Relaxed surfaces of Y2GaGe (P21/m)

Miller indices refer to the conventional cell with roughly a = 5.8 Å, b = 4.0 Å, c = 8.5 Å, beta = 107.8°. A slab's termination, or an adsorbate's site, needn't be the most stable one. Unless it was free, the lattice is the bulk crystal's, which may come from another functional.

A (10-1) slab (4 Ga, 4 Ge and 8 Y atoms), relaxed in RPBE:
16
Lattice="4.0358 0 0 0 8.7714 0 0 0 23.7782" pbc="T T F"
Y 3.027 3.255 7.784
Y 3.027 7.701 7.777
Ge 1.009 1.089 8.234
Ga 1.009 5.481 8.19
Ga 3.027 1.094 10.036
Ge 3.027 5.485 9.989
Y 1.009 3.316 10.702
Y 1.009 7.646 10.711
Y 3.027 1.065 13.076
Y 3.027 5.507 13.068
Ga 1.009 3.287 13.742
Ge 1.009 7.668 13.789
Ge 3.027 3.292 15.544
Ga 3.027 7.672 15.588
Y 1.009 1.126 15.994
Y 1.009 5.452 16.002

A (10-1) slab with H added as an adsorbate (8 Ga, 8 Ge, 1 H and 16 Y atoms), relaxed in RPBE with the first 16 atoms held:
33
Lattice="8.0717 0 0 0 8.7714 0 0 0 23.7782" pbc="T T F"
Y 3.027 3.255 6.534
Y 7.063 3.255 6.534
Y 3.027 7.701 6.527
Y 7.063 7.701 6.527
Ga 1.009 5.481 6.94
Ga 5.045 5.481 6.94
Ge 1.009 1.089 6.984
Ge 5.045 1.089 6.984
Ge 3.027 5.485 8.739
Ge 7.063 5.485 8.739
Ga 3.027 1.094 8.786
Ga 7.063 1.094 8.786
Y 1.009 3.316 9.452
Y 5.045 3.316 9.452
Y 1.009 7.646 9.461
Y 5.045 7.646 9.461
Y 3.027 1.068 11.8
Y 7.063 1.055 11.837
Y 3.027 5.497 11.84
Y 7.063 5.503 11.896
Ga 0.979 3.283 12.492
Ga 5.075 3.283 12.492
Ge 0.987 7.66 12.538
Ge 5.067 7.66 12.538
Ge 3.027 3.198 14.17
Ga 3.027 7.733 14.231
Ge 7.063 3.33 14.333
Ga 7.063 7.632 14.376
Y 0.992 1.119 14.742
Y 5.062 1.118 14.742
Y 1.225 5.432 14.921
Y 4.829 5.432 14.922
H 3.027 5.449 16.209

A (10-1) slab with H added as an adsorbate (8 Ga, 8 Ge, 1 H and 16 Y atoms), relaxed in RPBE with the first 16 atoms held:
33
Lattice="8.0717 0 0 0 8.7714 0 0 0 23.7782" pbc="T T F"
Y 3.027 3.255 6.534
Y 7.063 3.255 6.534
Y 3.027 7.701 6.527
Y 7.063 7.701 6.527
Ga 1.009 5.481 6.94
Ga 5.045 5.481 6.94
Ge 1.009 1.089 6.984
Ge 5.045 1.089 6.984
Ge 3.027 5.485 8.739
Ge 7.063 5.485 8.739
Ga 3.027 1.094 8.786
Ga 7.063 1.094 8.786
Y 1.009 3.316 9.452
Y 5.045 3.316 9.452
Y 1.009 7.646 9.461
Y 5.045 7.646 9.461
Y 3.02 1.067 11.85
Y 7.069 1.067 11.85
Y 3.017 5.507 11.814
Y 7.072 5.507 11.814
Ga 1.009 3.295 12.497
Ga 5.045 3.29 12.484
Ge 5.045 7.666 12.536
Ge 1.009 7.666 12.551
Ge 3.042 3.304 14.252
Ge 7.047 3.304 14.252
Ga 3.04 7.668 14.313
Ga 7.05 7.668 14.313
Y 5.045 1.139 14.798
Y 1.009 5.446 14.768
Y 5.045 5.452 14.767
Y 1.009 1.156 14.999
H 1.009 1.288 17.03

A (10-1) slab with OH added as an adsorbate (8 Ga, 8 Ge, 1 H, 1 O and 16 Y atoms), relaxed in RPBE with the first 16 atoms held:
34
Lattice="8.0717 0 0 0 8.7714 0 0 0 23.7782" pbc="T T F"
Y 3.027 3.255 6.534
Y 7.063 3.255 6.534
Y 3.027 7.701 6.527
Y 7.063 7.701 6.527
Ga 1.009 5.481 6.94
Ga 5.045 5.481 6.94
Ge 1.009 1.089 6.984
Ge 5.045 1.089 6.984
Ge 3.027 5.485 8.739
Ge 7.063 5.485 8.739
Ga 3.027 1.094 8.786
Ga 7.063 1.094 8.786
Y 1.009 3.316 9.452
Y 5.045 3.316 9.452
Y 1.009 7.646 9.461
Y 5.045 7.646 9.461
Y 3.027 1.055 11.835
Y 7.064 1.065 11.799
Y 7.063 5.499 11.842
Y 3.028 5.497 11.891
Ga 1.045 3.281 12.492
Ga 5.011 3.281 12.493
Ge 1.044 7.657 12.532
Ge 5.011 7.657 12.532
Ge 7.065 3.181 14.144
Ga 7.063 7.743 14.19
Ge 3.027 3.333 14.341
Ga 3.027 7.609 14.398
Y 1.03 1.109 14.745
Y 5.025 1.11 14.744
Y 0.761 5.416 14.985
Y 5.294 5.414 14.983
O 7.065 5.478 16.517
H 7.062 6.359 16.937

A (10-1) slab with OH added as an adsorbate (8 Ga, 8 Ge, 1 H, 1 O and 16 Y atoms), relaxed in RPBE with the first 16 atoms held:
34
Lattice="8.0717 0 0 0 8.7714 0 0 0 23.7782" pbc="T T F"
Y 3.027 3.255 6.534
Y 7.063 3.255 6.534
Y 3.027 7.701 6.527
Y 7.063 7.701 6.527
Ga 1.009 5.481 6.94
Ga 5.045 5.481 6.94
Ge 1.009 1.089 6.984
Ge 5.045 1.089 6.984
Ge 3.027 5.485 8.739
Ge 7.063 5.485 8.739
Ga 3.027 1.094 8.786
Ga 7.063 1.094 8.786
Y 1.009 3.316 9.452
Y 5.045 3.316 9.452
Y 1.009 7.646 9.461
Y 5.045 7.646 9.461
Y 3.017 5.509 11.815
Y 7.073 5.509 11.815
Y 3.015 1.068 11.854
Y 7.075 1.068 11.854
Ga 1.009 3.296 12.505
Ga 5.045 3.289 12.479
Ge 5.045 7.672 12.529
Ge 1.009 7.67 12.553
Ge 3.047 3.307 14.252
Ge 7.043 3.307 14.252
Ga 3.045 7.665 14.312
Ga 7.044 7.665 14.312
Y 5.045 1.139 14.779
Y 1.009 5.451 14.751
Y 5.045 5.452 14.76
Y 1.009 1.149 15.083
O 1.008 1.222 17.12
H 1.004 1.211 18.082

A (111) slab (8 Ga, 8 Ge and 16 Y atoms, net moment 3.7 μB), relaxed in r2SCAN:
32
Lattice="7.0389 0 0 0.1404 9.3293 0 0 0 24.7789" pbc="T T F"
Ge 1.827 4.062 7.712
Ga 5.426 8.711 7.714
Y 0.496 1.325 7.904
Y 4.057 5.933 7.914
Y 4.042 2.134 8.474
Ga 6.401 4.055 8.522
Y 0.599 6.789 8.478
Ge 2.95 8.725 8.526
Ge 6.524 2.292 10.497
Ga 3.076 6.985 10.506
Y 1.795 4.188 10.681
Y 5.381 8.877 10.707
Y 1.79 0.441 11.268
Y 5.402 5.131 11.275
Ge 0.656 7.05 11.446
Ga 4.103 2.393 11.451
Ge 4.266 0.61 13.333
Ga 0.819 5.268 13.328
Y 6.559 2.53 13.503
Y 3.132 7.219 13.511
Y 3.127 3.472 14.098
Y 6.72 8.113 14.072
Ga 1.846 0.676 14.272
Ge 5.437 5.368 14.281
Y 4.323 0.871 16.301
Ga 5.56 3.605 16.257
Y 0.88 5.527 16.305
Ge 2.112 8.264 16.253
Y 0.865 1.728 16.865
Y 4.426 6.336 16.875
Ge 3.095 3.598 17.067
Ga 6.675 8.279 17.065

A (012) slab (8 Ga, 8 Ge and 16 Y atoms, net moment 3.6 μB), relaxed in r2SCAN:
32
Lattice="5.8016 0 0 -2.5681 11.3191 0 0 0 24.7605" pbc="T T F"
Ge 1.383 1.069 7.711
Ga 2.955 6.698 7.699
Y 1.532 3.963 7.898
Y 3.212 9.671 7.903
Y 4.318 1.693 8.474
Ge 4.433 4.718 8.517
Y 0.096 7.339 8.457
Ga 0.283 10.387 8.504
Ga 2.966 3.797 10.497
Ge -1.213 9.448 10.497
Y 1.494 1.104 10.67
Y 3.135 6.779 10.701
Y 0.087 4.541 11.259
Y 1.732 10.211 11.262
Ge 4.465 1.882 11.426
Ga 0.294 7.55 11.442
Ga 2.939 0.962 13.319
Ge -1.232 6.629 13.334
Y 3.146 3.971 13.502
Y -1.067 9.62 13.499
Y 0.098 1.733 14.059
Y 1.74 7.408 14.091
Ga 0.268 4.715 14.264
Ge 1.878 10.383 14.264
Ge 4.602 3.794 16.243
Y 3.138 1.173 16.303
Y -1.085 6.819 16.286
Ga 0.382 9.444 16.257
Y 1.701 4.549 16.863
Y 3.255 10.16 16.858
Ge 1.85 7.443 17.05
Ga 0.278 1.814 17.061

A (11-3) slab (10 Ga, 10 Ge and 20 Y atoms, net moment 4.9 μB), relaxed in r2SCAN:
40
Lattice="7.0389 0 0 -1.849 11.6257 0 0 0 25.1646" pbc="T T F"
Y -0.384 2.753 7.764
Y -1.314 8.628 7.755
Ge 1.97 4.546 8.038
Ga -0.354 5.738 8.004
Ga 1.099 10.405 8.085
Ge -1.198 11.577 8.052
Y 2.939 1.859 8.512
Y 1.97 7.591 8.486
Y 4.321 5.117 9.795
Y 3.455 10.975 9.823
Ga 0.677 1.297 10.309
Ge 5.309 2.333 10.325
Ge -0.274 7.115 10.295
Ga 4.329 8.143 10.297
Y 0.717 4.328 10.728
Y -0.228 10.098 10.772
Y 3.013 1.766 12.213
Y 2.064 7.547 12.223
Ga 5.438 3.694 12.571
Ge 3.08 4.746 12.587
Ge 4.495 9.498 12.578
Ga 2.136 10.551 12.593
Y 5.511 6.697 12.941
Y 6.41 0.853 12.951
Y 0.764 4.147 14.393
Y -0.182 9.916 14.437
Ge 4.114 0.286 14.84
Ga 1.707 1.322 14.856
Ga 3.245 6.102 14.868
Ge 0.809 7.129 14.87
Y 4.12 3.269 15.341
Y 3.254 9.128 15.37
Y 6.484 0.759 16.652
Y 5.604 6.654 16.679
Ge 1.733 2.668 17.113
Ga -0.564 3.839 17.079
Ge -1.435 9.699 17.126
Ga 0.889 8.506 17.161
Y 1.849 5.617 17.409
Y 0.919 11.491 17.401

A (021) slab (12 Ga, 12 Ge and 24 Y atoms, net moment 4.3 μB), relaxed in r2SCAN:
48
Lattice="5.8016 0 0 0.6653 16.5584 0 0 0 26.6409" pbc="T T F"
Y 4.733 9.648 7.832
Ge 1.783 10.586 7.871
Ga 2.701 3.192 8.277
Y 5.723 4.163 8.435
Y 0.673 13.338 8.556
Ga 3.528 14.518 8.774
Ge 4.721 6.971 8.979
Y 1.55 0.728 9.434
Y 1.797 7.979 9.357
Ge 4.416 1.901 9.762
Ga 6.21 10.779 10.042
Y 3.343 11.828 10.296
Y 3.155 4.818 10.673
Ga 0.301 5.824 10.865
Ge 2.006 14.661 10.884
Y 4.962 15.754 11.18
Y 4.742 8.59 11.545
Ge 1.925 9.653 11.821
Ga 2.925 2.031 11.865
Y 5.903 3.106 12.177
Y 0.57 12.497 12.502
Ga 3.507 13.589 12.727
Ge 4.557 5.969 13.005
Y 1.742 7.034 13.255
Y 2.157 16.365 13.386
Ge 4.478 0.871 13.636
Ga 6.193 9.809 13.914
Y 3.328 10.902 14.139
Y 3.132 3.734 14.463
Ga 0.309 4.809 14.776
Ge 1.974 13.746 14.82
Y 4.958 14.808 15.095
Y 4.739 7.644 15.461
Ga 2.933 1.016 15.776
Ge 1.892 8.737 15.756
Y 5.88 2.022 15.968
Y 0.556 11.57 16.345
Ga 3.49 12.619 16.599
Ge 4.619 4.939 16.879
Y 1.684 6.112 17.207
Y 2.102 15.419 17.284
Ge 4.979 16.427 17.662
Ga 0.371 8.881 17.867
Y 3.226 10.06 18.084
Y 3.312 2.677 18.205
Ga 0.532 3.648 18.364
Ge 2.116 12.812 18.77
Y 4.967 13.75 18.809

A (20-3) slab (10 Ga, 10 Ge and 20 Y atoms, net moment 5.6 μB), relaxed in r2SCAN:
40
Lattice="3.9859 0 0 0 20.219 0 0 0 27.4178" pbc="T T F"
Ga 0.996 4.83 7.775
Y 2.989 7.002 7.833
Ge 0.996 8.927 8.916
Y 2.989 11.107 8.94
Y 0.996 2.236 9.408
Ge 2.989 4.395 9.417
Ga 0.996 13.083 9.947
Y 2.989 15.298 10.029
Ga 2.989 8.482 10.566
Y 0.996 6.221 10.692
Y 2.989 19.492 11.006
Ge 0.996 17.228 11.072
Ge 2.989 12.637 11.606
Y 0.996 10.39 11.784
Ga 0.996 1.201 12.176
Y 2.989 3.519 12.294
Ga 2.989 16.798 12.707
Y 0.996 14.502 12.851
Y 2.989 7.627 13.497
Ge 0.996 5.383 13.595
Ge 2.989 0.755 13.823
Y 0.996 18.729 13.921
Y 2.989 11.855 14.567
Ga 0.996 9.559 14.711
Y 0.996 2.619 15.124
Ga 2.989 4.937 15.241
Y 2.989 15.967 15.633
Ge 0.996 13.72 15.812
Ge 2.989 9.129 16.346
Y 0.996 6.865 16.412
Y 2.989 20.136 16.726
Ga 0.996 17.875 16.851
Y 0.996 11.059 17.388
Ga 2.989 13.274 17.471
Ge 0.996 1.743 18
Y 2.989 3.902 18.01
Y 0.996 15.25 18.477
Ge 2.989 17.429 18.502
Ga 2.989 1.308 19.642
Y 0.996 19.355 19.585

A (010) slab (6 Ga, 6 Ge and 12 Y atoms, net moment 3 μB), relaxed in r2SCAN:
24
Lattice="5.8016 0 0 -2.5681 8.0357 0 0 0 25.2647" pbc="T T F"
Ga 0.295 5.726 7.54
Y 1.616 0.528 7.595
Ge 4.417 1.706 7.58
Y 3.262 4.519 7.608
Ga 2.977 2.299 9.606
Y 0.144 3.417 9.641
Ge -1.192 6.33 9.578
Y 1.782 7.476 9.629
Y 1.512 0.545 11.636
Ge 4.492 1.682 11.625
Y 3.144 4.59 11.632
Ga 0.293 5.719 11.619
Ga 2.94 2.317 13.645
Y 0.09 3.446 13.633
Ge -1.258 6.353 13.64
Y 1.721 7.491 13.629
Y 1.452 0.56 15.636
Y 3.09 4.618 15.624
Ge 4.425 1.706 15.687
Ga 0.256 5.737 15.658
Ga 2.938 2.31 17.724
Y -0.028 3.517 17.656
Ge -1.184 6.33 17.685
Y 1.617 7.508 17.67

A (10-2) slab (6 Ga, 6 Ge and 12 Y atoms, net moment 4.5 μB), relaxed in r2SCAN:
24
Lattice="3.9859 0 0 0 12.0915 0 0 0 26.4528" pbc="T T F"
Ga 0.996 4.07 7.709
Y 2.989 6.197 8.144
Y 0.996 1.221 8.852
Ge 2.989 3.349 9.245
Ge 0.996 7.897 9.577
Y 2.989 10.135 9.884
Y 0.996 4.911 10.819
Ga 2.989 7.178 11.083
Ga 0.996 11.799 11.396
Y 2.989 1.96 11.913
Y 0.996 8.833 12.631
Ge 2.989 11.05 12.923
Ge 0.996 3.549 13.53
Y 2.989 5.766 13.822
Y 0.996 0.548 14.54
Ga 2.989 2.8 15.057
Ga 0.996 7.422 15.369
Y 2.989 9.688 15.634
Y 0.996 4.464 16.569
Ge 2.989 6.702 16.876
Ge 0.996 11.25 17.208
Y 2.989 1.286 17.601
Y 0.996 8.402 18.309
Ga 2.989 10.53 18.744

A (20-1) slab (8 Ga, 8 Ge and 16 Y atoms, net moment 4.5 μB), relaxed in r2SCAN:
32
Lattice="3.9859 0 0 0 16.0852 0 0 0 27.0118" pbc="T T F"
Ge 0.996 1.804 7.815
Y 2.989 15.762 7.876
Y 0.996 4.506 9.146
Ga 0.996 13.838 9.061
Ga 2.989 2.33 9.324
Y 2.989 11.641 9.297
Ge 0.996 9.806 10.489
Y 2.989 7.56 10.562
Y 0.996 0.561 10.714
Ge 2.989 14.415 10.671
Ga 0.996 5.732 11.868
Y 2.989 3.423 12.119
Ga 2.989 10.36 12.081
Y 0.996 12.652 12.05
Y 0.996 8.532 13.433
Ge 0.996 1.636 13.542
Ge 2.989 6.286 13.47
Y 2.989 15.476 13.578
Y 0.996 4.499 14.892
Ga 0.996 13.648 14.931
Y 2.989 11.355 14.962
Ga 2.989 2.191 15.144
Y 2.989 7.362 16.298
Ge 0.996 9.593 16.34
Y 0.996 0.363 16.45
Ge 2.989 14.202 16.523
Ga 0.996 5.592 17.688
Y 0.996 12.367 17.715
Y 2.989 3.417 17.866
Ga 2.989 10.17 17.951
Y 0.996 8.246 19.135
Ge 2.989 6.119 19.197

A (011) slab (6 Ga, 6 Ge and 12 Y atoms, net moment 1.6 μB), relaxed in r2SCAN:
24
Lattice="5.8016 0 0 -2.5681 8.97 0 0 0 25.7325" pbc="T T F"
Ga 2.676 5.285 7.856
Y -0.099 6.203 8.228
Y 1.463 2.746 8.741
Ge 4.386 3.692 9.061
Ge -1.114 8.849 9.351
Y 4.325 0.783 9.946
Y 3.133 6.367 10.549
Ga 0.28 7.341 10.941
Ga 2.952 3.438 11.21
Y 0.084 4.417 11.698
Y 1.495 0.952 12.192
Ge 4.488 1.912 12.673
Ge -1.255 7.058 13.059
Y 1.738 8.018 13.54
Y 3.149 4.553 14.035
Ga 0.282 5.532 14.522
Ga 2.954 1.629 14.792
Y 0.1 2.603 15.184
Y -1.091 8.187 15.786
Ge 4.347 0.121 16.381
Ge -1.152 5.278 16.672
Y 1.771 6.224 16.991
Y 3.333 2.767 17.504
Ga 0.557 3.685 17.877

A (013) slab (10 Ga, 10 Ge and 20 Y atoms, net moment 4.9 μB), relaxed in r2SCAN:
40
Lattice="5.8016 0 0 -2.5681 14.4068 0 0 0 26.5706" pbc="T T F"
Y 3.288 13.632 7.842
Ge 1.413 1.726 8.083
Ga 0.338 13.996 8.509
Y 1.522 4.509 8.845
Y 4.319 2.167 8.989
Ga 2.952 7.167 9.159
Ge 4.43 5.098 9.596
Y 0.089 7.673 10.035
Y 3.178 10.007 9.966
Ge -1.217 12.651 10.198
Ga 0.307 10.589 10.68
Y 1.492 1.141 11.009
Y 1.763 13.278 11.137
Ga 2.959 3.814 11.354
Ge 4.464 1.764 11.908
Y 3.127 6.702 12.13
Y 0.086 4.393 12.242
Ge -1.234 9.351 12.467
Ga 0.298 7.319 13.007
Y -1.059 12.235 13.181
Y 1.724 9.962 13.39
Ga 2.936 0.471 13.563
Ge 1.9 12.846 14.103
Y 3.148 3.397 14.329
Y 0.107 1.088 14.44
Ge 4.571 6.027 14.663
Ga 0.275 3.976 15.217
Y -1.098 8.919 15.434
Y 1.742 6.649 15.562
Ga 0.358 11.608 15.891
Ge 1.883 9.546 16.372
Y 3.145 0.117 16.535
Y 3.289 12.191 16.605
Ge 4.605 2.692 16.975
Ga 0.281 0.623 17.411
Y 4.716 5.623 17.581
Y 1.712 3.281 17.725
Ga 0.327 8.201 18.062
Ge 1.821 6.064 18.487
Y 3.179 8.565 18.728

A (20-1) slab (8 Ga, 8 Ge and 16 Y atoms, net moment 5 μB), relaxed in r2SCAN:
32
Lattice="3.9859 0 0 0 16.0852 0 0 0 27.0389" pbc="T T F"
Ga 0.996 5.666 7.735
Y 2.989 3.502 7.938
Ge 0.996 1.646 9.146
Y 0.996 8.373 9.161
Ge 2.989 6.224 9.332
Y 2.989 15.562 9.291
Ga 0.996 13.649 10.436
Y 2.989 11.352 10.566
Y 0.996 4.475 10.726
Ga 2.989 2.208 10.765
Ge 0.996 9.559 11.878
Ge 2.989 14.199 12.034
Y 0.996 0.381 12.098
Y 2.989 7.294 12.134
Y 0.996 12.401 13.396
Ga 2.989 10.127 13.484
Y 2.989 3.205 13.643
Ga 0.996 5.478 13.554
Y 0.996 8.312 14.905
Y 2.989 15.224 14.941
Ge 0.996 1.406 15.005
Ge 2.989 6.046 15.16
Y 2.989 11.13 16.312
Ga 0.996 13.397 16.274
Y 0.996 4.253 16.473
Ga 2.989 1.956 16.603
Y 0.996 0.043 17.748
Ge 0.996 9.381 17.706
Y 2.989 7.232 17.878
Ge 2.989 13.96 17.893
Y 0.996 12.104 19.101
Ga 2.989 9.939 19.304

A (212) slab (12 Ga, 12 Ge and 24 Y atoms, net moment 7.9 μB), relaxed in r2SCAN:
48
Lattice="9.8594 0 0 -4.925 10.5057 0 0 0 25.9914" pbc="T T F"
Y -1.662 4.697 7.917
Y -4.183 9.975 7.87
Ga 2.431 1.772 8.421
Ge -0.06 6.995 8.416
Ge -0.12 2.195 8.612
Ga -2.63 7.433 8.62
Y 1.508 4.556 9.404
Y -1.002 9.794 9.382
Y 4.774 3.046 9.593
Y 2.266 8.273 9.572
Ga 8.896 0.206 10.088
Ge 6.491 5.413 10.112
Ge 6.373 0.632 10.4
Ga 3.957 5.907 10.373
Y 8.146 3.05 11.118
Y 5.668 8.343 11.116
Y 1.536 1.482 11.294
Y -0.918 6.721 11.283
Ge 3.265 3.883 11.972
Ga 0.791 9.153 11.973
Ga 0.74 4.393 12.285
Ge -1.74 9.652 12.271
Y 4.913 1.514 12.957
Y 5.703 5.232 13.022
Y 2.454 6.784 12.97
Y 3.244 10.503 13.035
Ge 0.037 2.364 13.72
Ga -2.442 7.623 13.707
Ga 7.366 2.864 14.018
Ge 4.892 8.133 14.019
Y 1.687 0.029 14.698
Y -0.785 5.295 14.708
Y 2.489 3.674 14.875
Y 0.011 8.967 14.873
Ge 6.709 0.879 15.592
Ga 4.2 6.109 15.619
Ga 4.187 1.305 15.903
Ge 1.666 6.604 15.88
Y 5.891 3.744 16.42
Y 3.383 8.97 16.398
Y -0.7 2.222 16.61
Y -3.21 7.46 16.588
Ga 0.927 4.584 17.372
Ge -1.583 9.822 17.38
Ge -1.642 5.022 17.575
Ga -4.133 10.245 17.571
Y 2.481 2.042 18.121
Y -0.04 7.32 18.074

A (014) slab (12 Ga, 12 Ge and 24 Y atoms, net moment 7.8 μB), relaxed in r2SCAN:
48
Lattice="5.8016 0 0 -2.5681 17.854 0 0 0 25.9772" pbc="T T F"
Y 0.039 6.717 7.912
Y 1.557 15.618 7.86
Ga 5.542 0.259 8.381
Ge 1.386 9.166 8.447
Ga 2.894 7.012 8.629
Ge -1.379 15.982 8.579
Y 2.658 0.602 9.339
Y 4.312 9.504 9.42
Y -0.055 2.939 9.565
Y 1.511 11.805 9.587
Ge 1.363 5.499 10.141
Ga 3.001 14.38 10.057
Ga 2.876 3.398 10.357
Ge -1.344 12.282 10.399
Y 4.334 5.994 11.146
Y 0.117 14.909 11.071
Y 1.488 8.263 11.302
Y 3.116 17.194 11.262
Ge 1.332 1.925 11.949
Ga 2.949 10.842 11.991
Ga 0.295 17.702 12.237
Ge 4.47 8.765 12.291
Y 4.293 2.42 12.945
Y 1.508 4.699 13.032
Y 0.091 11.33 12.963
Y 3.143 13.643 13.014
Ga 2.939 7.27 13.74
Ge -1.237 16.208 13.686
Ge 4.47 5.193 14.029
Ga 0.285 14.131 13.986
Y 0.118 7.779 14.715
Y 1.745 16.709 14.675
Y 1.467 1.125 14.832
Y 3.116 10.064 14.906
Ga 2.925 3.72 15.62
Ge -1.224 12.69 15.578
Ge 4.439 1.619 15.836
Ga 0.232 10.592 15.92
Y 0.055 4.179 16.413
Y 1.722 13.168 16.39
Y 3.144 6.516 16.639
Y -1.078 15.469 16.557
Ga 2.908 0.107 17.348
Ge -1.189 8.991 17.398
Ge 1.848 15.807 17.531
Ga 0.259 6.859 17.596
Y -0.039 0.402 18.065
Y 1.676 9.355 18.117

A (014) slab (12 Ga, 12 Ge and 24 Y atoms, net moment 6.7 μB), relaxed in r2SCAN:
48
Lattice="5.8016 0 0 -2.5681 17.854 0 0 0 27.725" pbc="T T F"
Y -2.5 17.456 7.904
Ge 1.405 2.088 8.451
Ga 0.359 17.783 8.568
Y 4.329 2.419 9.379
Y 1.522 4.753 9.532
Y 3.247 13.809 9.601
Ge -1.138 16.252 10.134
Ga 2.944 7.351 10.178
Ga 0.348 14.052 10.333
Ge 4.429 5.249 10.352
Y 0.08 7.751 11.107
Y 1.789 16.725 11.115
Y 1.51 1.149 11.267
Y 3.155 10.059 11.353
Ga 2.966 3.755 11.936
Ge -1.268 12.656 11.914
Ga 0.282 10.563 12.125
Ge 4.474 1.648 12.228
Y 0.085 4.212 12.891
Y 1.754 13.161 12.929
Y -1.043 15.432 13.008
Y 3.117 6.52 13.068
Ga 2.945 0.158 13.72
Ge -1.243 9.095 13.729
Ga 0.288 7.018 14.005
Ge 1.909 15.935 13.996
Y 0.117 0.656 14.657
Y 1.708 9.598 14.717
Y 3.149 2.964 14.834
Y -1.089 11.869 14.796
Ge 4.561 5.528 15.497
Ga 0.383 14.467 15.6
Ga 0.267 3.421 15.789
Ge 1.934 12.374 15.811
Y 3.312 14.971 16.372
Y 1.724 6.027 16.458
Y -1.123 8.305 16.61
Y 0.585 17.279 16.618
Ge 4.606 1.927 17.373
Ga 0.318 10.978 17.392
Ga -2.278 17.679 17.547
Ge 1.803 8.778 17.591
Y 3.22 11.221 18.124
Y 1.711 2.423 18.193
Y 4.706 4.757 18.346
Ga 0.306 7.247 19.157
Ge 1.828 5.088 19.274
Y 3.165 7.574 19.821
